Relaxed crystal structures

BiInTeSe (R-3m), relaxed in r2SCAN+rVV10:
{"group": "R-3m", "cell": {"a": 4.395, "c": 43.52}, "sites": [["In", "3a", 0, 0, 0], ["In", "3b", 0, 0, 0.5], ["Bi", "6c", 0, 0, 0.2446], ["Te", "6c", 0, 0, 0.3791], ["Se", "6c", 0, 0, 0.1256]]}

TlBiTeSe (R-3m), relaxed in r2SCAN+rVV10:
{"group": "R-3m", "cell": {"a": 4.386, "c": 46.114}, "sites": [["Tl", "3a", 0, 0, 0], ["Tl", "3b", 0, 0, 0.5], ["Bi", "6c", 0, 0, 0.2448], ["Te", "6c", 0, 0, 0.3819], ["Se", "6c", 0, 0, 0.1225]]}

Bi2PoTeSe (R-3m), relaxed in r2SCAN+rVV10:
{"group": "R-3m", "cell": {"a": 4.336, "c": 61.825}, "sites": [["Se", "3a", 0, 0, 0], ["Se", "3b", 0, 0, 0.5], ["Bi", "6c", 0, 0, 0.3037], ["Bi", "6c", 0, 0, 0.1962], ["Te", "6c", 0, 0, 0.3912], ["Po", "6c", 0, 0, 0.1072]]}

Hg2TeSe (Cmmm), relaxed in r2SCAN+rVV10:
{"group": "Cmmm", "cell": {"a": 11.234, "b": 10.569, "c": 4.511}, "sites": [["Hg", "4g", 0.1735, 0, 0], ["Hg", "4j", 0, 0.31, 0.5], ["Te", "4h", 0.3163, 0, 0.5], ["Se", "4i", 0, 0.1789, 0]]}

Hg2TeSe (P2/m), relaxed in r2SCAN+rVV10:
{"group": "P2/m", "cell": {"a": 7.747, "b": 4.385, "c": 7.148, "beta": 91.17}, "sites": [["Hg", "2m", 0.2412, 0, 0.9306], ["Hg", "2n", 0.2308, 0.5, 0.4175], ["Te", "2n", 0.3951, 0.5, 0.7622], ["Se", "2m", 0.1002, 0, 0.2581]]}

Pb2BiInTeSe3 (Pmmm), relaxed in r2SCAN+rVV10:
{"group": "Pmmm", "cell": {"a": 6.114, "b": 6.158, "c": 6.219}, "sites": [["In", "1a", 0, 0, 0], ["Bi", "1f", 0.5, 0.5, 0], ["Pb", "1d", 0.5, 0, 0.5], ["Pb", "1g", 0, 0.5, 0.5], ["Te", "1b", 0.5, 0, 0], ["Se", "1e", 0, 0.5, 0], ["Se", "1c", 0, 0, 0.5], ["Se", "1h", 0.5, 0.5, 0.5]]}

TlPb2BiTeSe3 (Pmmm), relaxed in r2SCAN+rVV10:
{"group": "Pmmm", "cell": {"a": 6.149, "b": 6.199, "c": 6.247}, "sites": [["Tl", "1a", 0, 0, 0], ["Bi", "1f", 0.5, 0.5, 0], ["Pb", "1d", 0.5, 0, 0.5], ["Pb", "1g", 0, 0.5, 0.5], ["Te", "1b", 0.5, 0, 0], ["Se", "1e", 0, 0.5, 0], ["Se", "1c", 0, 0, 0.5], ["Se", "1h", 0.5, 0.5, 0.5]]}

NaPb2BiTeSe3 (Pmmm), relaxed in r2SCAN+rVV10:
{"group": "Pmmm", "cell": {"a": 6.054, "b": 6.132, "c": 6.158}, "sites": [["Na", "1a", 0, 0, 0], ["Bi", "1f", 0.5, 0.5, 0], ["Pb", "1d", 0.5, 0, 0.5], ["Pb", "1g", 0, 0.5, 0.5], ["Te", "1b", 0.5, 0, 0], ["Se", "1e", 0, 0.5, 0], ["Se", "1c", 0, 0, 0.5], ["Se", "1h", 0.5, 0.5, 0.5]]}

CaPb2SnTe2Se2 (P4/mmm), relaxed in r2SCAN+rVV10:
{"group": "P4/mmm", "cell": {"a": 6.24, "c": 6.275}, "sites": [["Ca", "1a", 0, 0, 0], ["Sn", "1c", 0.5, 0.5, 0], ["Pb", "2e", 0, 0.5, 0.5], ["Te", "2f", 0, 0.5, 0], ["Se", "1b", 0, 0, 0.5], ["Se", "1d", 0.5, 0.5, 0.5]]}

SrPb2SnTeSe3 (Pmmm), relaxed in r2SCAN+rVV10:
{"group": "Pmmm", "cell": {"a": 6.269, "b": 6.215, "c": 6.232}, "sites": [["Sr", "1a", 0, 0, 0], ["Sn", "1f", 0.5, 0.5, 0], ["Pb", "1d", 0.5, 0, 0.5], ["Pb", "1g", 0, 0.5, 0.5], ["Te", "1b", 0.5, 0, 0], ["Se", "1e", 0, 0.5, 0], ["Se", "1c", 0, 0, 0.5], ["Se", "1h", 0.5, 0.5, 0.5]]}

SrPb2SnTeSe2S (Pmmm), relaxed in r2SCAN+rVV10:
{"group": "Pmmm", "cell": {"a": 6.223, "b": 6.167, "c": 6.195}, "sites": [["Sr", "1a", 0, 0, 0], ["Sn", "1f", 0.5, 0.5, 0], ["Pb", "1d", 0.5, 0, 0.5], ["Pb", "1g", 0, 0.5, 0.5], ["Te", "1b", 0.5, 0, 0], ["Se", "1e", 0, 0.5, 0], ["Se", "1c", 0, 0, 0.5], ["S", "1h", 0.5, 0.5, 0.5]]}

Ca2PbSnTeSe3 (Pmmm), relaxed in r2SCAN:
{"group": "Pmmm", "cell": {"a": 6.141, "b": 6.136, "c": 6.157}, "sites": [["Ca", "1a", 0, 0, 0], ["Sn", "1f", 0.5, 0.5, 0], ["Pb", "1d", 0.5, 0, 0.5], ["Ca", "1g", 0, 0.5, 0.5], ["Te", "1b", 0.5, 0, 0], ["Se", "1e", 0, 0.5, 0], ["Se", "1c", 0, 0, 0.5], ["Se", "1h", 0.5, 0.5, 0.5]]}

Ca2PbSnTeSe3 (Pmmm), relaxed in r2SCAN+rVV10:
{"group": "Pmmm", "cell": {"a": 6.106, "b": 6.104, "c": 6.124}, "sites": [["Ca", "1a", 0, 0, 0], ["Sn", "1f", 0.5, 0.5, 0], ["Pb", "1d", 0.5, 0, 0.5], ["Ca", "1g", 0, 0.5, 0.5], ["Te", "1b", 0.5, 0, 0], ["Se", "1e", 0, 0.5, 0], ["Se", "1c", 0, 0, 0.5], ["Se", "1h", 0.5, 0.5, 0.5]]}

Ca2PbSnTeSe3 (R3m), relaxed in r2SCAN+rVV10:
{"group": "R3m", "cell": {"a": 4.292, "c": 42.528}, "sites": [["Se", "3a", 0, 0, 0], ["Ca", "3a", 0, 0, 0.1172], ["Te", "3a", 0, 0, 0.2423], ["Ca", "3a", 0, 0, 0.372], ["Se", "3a", 0, 0, 0.4896], ["Pb", "3a", 0, 0, 0.6235], ["Se", "3a", 0, 0, 0.7447], ["Sn", "3a", 0, 0, 0.8639]]}

Ca2PbSnTeSe3 (Cm), relaxed in r2SCAN+rVV10:
{"group": "Cm", "cell": {"a": 24.448, "b": 4.282, "c": 4.412, "beta": 89.97}, "sites": [["Sn", "2a", 0, 0, 0.05], ["Se", "2a", 0.1161, 0, -0.0038], ["Ca", "2a", 0.2369, 0, 0.0008], ["Te", "2a", 0.3624, 0, 0.0015], ["Se", "2a", 0.5018, 0, 0.4659], ["Ca", "2a", 0.6175, 0, 0.4944], ["Se", "2a", 0.7379, 0, 0.5008], ["Pb", "2a", 0.8604, 0, 0.508]]}
